Relaxed surfaces of HfGeO4 (I41/amd)

Miller indices refer to the conventional cell with roughly a = 6.7 Å, c = 6.2 Å. A slab's termination, or an adsorbate's site, needn't be the most stable one. Unless it was free, the lattice is the bulk crystal's, which may come from another functional.

A (101) slab (6 Ge, 6 Hf and 24 O atoms), relaxed in r2SCAN:
36
Lattice="5.6607 0 0 -1.7295 5.3901 0 0 0 27.5515" pbc="T T F"
O 2.89 2.383 7.639
O -1.15 4.605 7.639
Hf 1.554 0.931 7.922
O 1.489 5.107 8.093
Ge 4.221 3.114 8.465
O 0.003 2.062 8.618
Ge 1.493 5.104 9.791
O 1.772 0.772 9.935
O 4.15 3.166 10.266
O 4.576 0.291 10.701
O 1.357 3.639 10.701
Hf 0.259 1.875 10.954
Hf 3.153 3.893 12.053
O 0.61 0.067 12.375
O 2.088 2.094 12.375
O -0.757 2.617 12.589
Ge 2.05 0.569 13.204
O 1.725 4.935 13.218
Ge -0.793 2.643 14.347
O 3.464 3.667 14.334
O 2.015 0.595 14.962
O 4.83 1.118 15.176
O 0.648 3.145 15.176
Hf 2.036 4.708 15.499
Hf 0.998 1.336 16.597
O 2.342 2.92 16.85
O 3.832 4.962 16.85
O 2.768 0.045 17.285
O -0.514 2.44 17.616
Ge 3.696 3.497 17.76
O 1.254 1.15 18.934
Ge 2.697 0.097 19.087
O 3.699 3.495 19.459
Hf -0.297 2.281 19.63
O 4.028 0.829 19.913
O 0.678 3.997 19.913

A (110) slab (6 Ge, 6 Hf and 24 O atoms), relaxed in r2SCAN:
36
Lattice="5.6607 0 0 -2.2017 5.215 0 0 0 28.5637" pbc="T T F"
O 0.866 0.258 7.416
O 3.694 2.349 7.416
Ge -1.651 3.911 8.2
Hf 2.28 1.304 8.502
O 2.582 3.528 9.234
O -0.224 4.294 9.234
O 3.69 0.783 9.877
O 0.87 1.825 9.877
Hf 1.179 3.911 10.727
Ge -0.55 1.304 10.763
O -0.616 2.791 11.646
O 2.974 5.032 11.646
O 2.222 2.796 12.202
O 0.136 5.026 12.202
Ge 2.28 1.304 13.099
Hf -1.651 3.911 13.103
O 0.877 0.785 13.993
O 3.683 1.822 13.993
O -0.224 3.393 14.571
O 2.582 4.43 14.571
Hf -0.55 1.304 15.46
Ge 1.179 3.911 15.464
O 3.323 0.189 16.362
O 1.237 2.419 16.362
O 0.485 0.183 16.918
O 4.075 2.424 16.918
Hf 2.28 1.304 17.837
Ge -1.651 3.911 17.8
O 2.589 3.39 18.687
O -0.231 4.432 18.687
O 3.683 0.921 19.33
O 0.877 1.687 19.33
Hf 1.179 3.911 20.062
Ge -0.55 1.304 20.364
O -0.235 2.866 21.147
O 2.593 4.957 21.147
